Relaxed structures from a DFT study of these cases:
- TiBr4 adsorbed on a full inhibitor layer of (dimethylamino)trimethylsilane (bound by SiMe3(NMe2) + H* → SiC3H9* + C2H7N; 0.7 per nm²) on methylated amorphous SiO2 (a model of SiOCH), with 2.8 Si-CH3 and 1.4 OH per nm²
- the reaction O-H* + TiBr4 → O-TiBr3* + HBr at a full inhibitor layer of (dimethylamino)trimethylsilane (bound by SiMe3(NMe2) + H* → SiC3H9* + C2H7N; 0.7 per nm²) on methylated amorphous SiO2 (a model of SiOCH), with 2.8 Si-CH3 and 1.4 OH per nm²
- the reaction O-[C3H9Si]* + TiBr4 → O-TiBr3* + [C3H9Si]Br at a full inhibitor layer of (dimethylamino)trimethylsilane (bound by SiMe3(NMe2) + H* → SiC3H9* + C2H7N; 0.7 per nm²) on methylated amorphous SiO2 (a model of SiOCH), with 2.8 Si-CH3 and 1.4 OH per nm²

They can include metastable forms and reference structures, such as a clean host or a free molecule. Learned potentials proposed many of the starting structures, and made any amorphous part.

A slab (Br3C4H19O56Si29Ti), relaxed in r2SCAN+rVV10 with the first 34 atoms held:
112
Lattice="12.0481 0 0 -0.1842 12.0409 0 0 0 27.5" pbc="T T F"
H 6.495 8.504 6
H 1.397 2.37 6.221
H 5.891 4.253 6.189
H 11.44 11.547 6.235
O 0.269 11.591 6.618
O 0.771 2.226 6.933
O 8.161 3.645 7.092
H 10.633 4.226 7.212
Si 6.606 3.958 7.436
Si 6.571 8.685 7.449
Si 0.771 0.764 7.654
O 7.192 10.182 7.743
H 2.94 4.14 7.884
Si 9.444 3.98 8.027
O 5.941 2.668 8.148
O 7.549 7.546 8.092
O 5.076 8.57 8.086
O 2.237 0.405 8.21
O 6.488 5.182 8.481
O 9.145 0.083 8.704
O 11.695 0.874 8.784
O 9.067 5.368 8.81
O 3.884 10.753 8.875
O 9.703 2.679 8.951
Si 7.654 6.183 8.968
Si 7.948 10.878 9
Si 3.326 0.06 9.347
Si 10.2 1.178 9.301
Si 4.285 9.267 9.312
O 8.806 9.659 9.647
O 2.968 8.441 9.835
O 6.863 11.426 10.101
O 5.329 9.28 10.562
O 2.308 11.819 10.685
Si 3.017 4.299 9.33
O 3.014 5.894 9.466
O 4.472 1.164 9.661
Si 5.365 2.514 9.668
O 4.385 3.746 9.99
O 1.804 3.599 10.151
O 7.311 6.461 10.517
Si 2.851 7.023 10.58
O 6.535 2.621 10.808
O 10.328 1.092 10.904
Si 9.204 9.482 11.212
O 1.409 6.789 11.289
O 11.73 3.269 11.542
O 10.681 10.035 11.48
O 4.138 7.03 11.58
Si 1.304 3.318 11.668
O 9.024 7.969 11.718
Si 7.093 11.467 11.715
Si 10.466 2.347 11.917
O 9.036 3.16 11.864
Si 4.972 8.398 11.918
Si 7.576 2.411 12.035
Si 7.68 7.091 11.953
Si 2.011 0.293 12.135
O 7.939 0.846 12.066
O 8.179 10.353 12.097
O 1.965 1.927 12.211
O 0.321 11.829 12.354
O 6.414 7.964 12.515
O 1.693 4.575 12.645
O 5.865 11.269 12.744
Si 1.16 6.122 12.754
Si 11.433 10.602 12.79
O 3.984 9.243 12.871
O 8.012 5.966 13.038
O 2.752 11.61 13.249
O 0.251 9.348 13.311
O 10.754 1.828 13.41
O 11.701 6.123 13.358
O 7.069 2.761 13.535
H 9.199 3.892 13.744
O 1.932 7.176 13.737
O 10.39 11.247 13.88
Si 3.359 10.276 13.957
Si 1.133 8.474 14.359
Si 5.963 11.248 14.411
Si 10.291 0.704 14.466
O 9.151 4.27 14.632
Si 8.502 5.773 14.583
H 7.078 9.125 14.682
H 8.281 10.402 14.746
O 6.219 0.731 14.926
O 8.768 1.025 14.851
Si 7.36 1.877 14.913
Si 11.31 6.466 14.944
O 2.264 9.5 14.875
O 9.72 6.796 14.966
C 7.273 10.133 15.05
O 4.533 10.71 14.951
H 6.23 5.473 15.439
O 0.073 7.833 15.398
C 7.098 6.067 15.727
H 6.813 7.12 15.681
O 11.208 0.875 15.804
H 11.379 4.155 15.762
Br 2.382 1.727 15.99
H 0.88 4.983 16.006
C 11.842 5.098 16.05
H 7.223 10.117 16.141
C 7.206 2.781 16.499
H 6.29 3.371 16.532
H 8.056 3.423 16.712
H 7.351 5.839 16.763
Ti 0.446 0.905 17.007
H 11.578 5.309 17.089
H 7.134 2.024 17.283
Br 0.606 10.762 17.738
Br 11.844 2.269 18.792
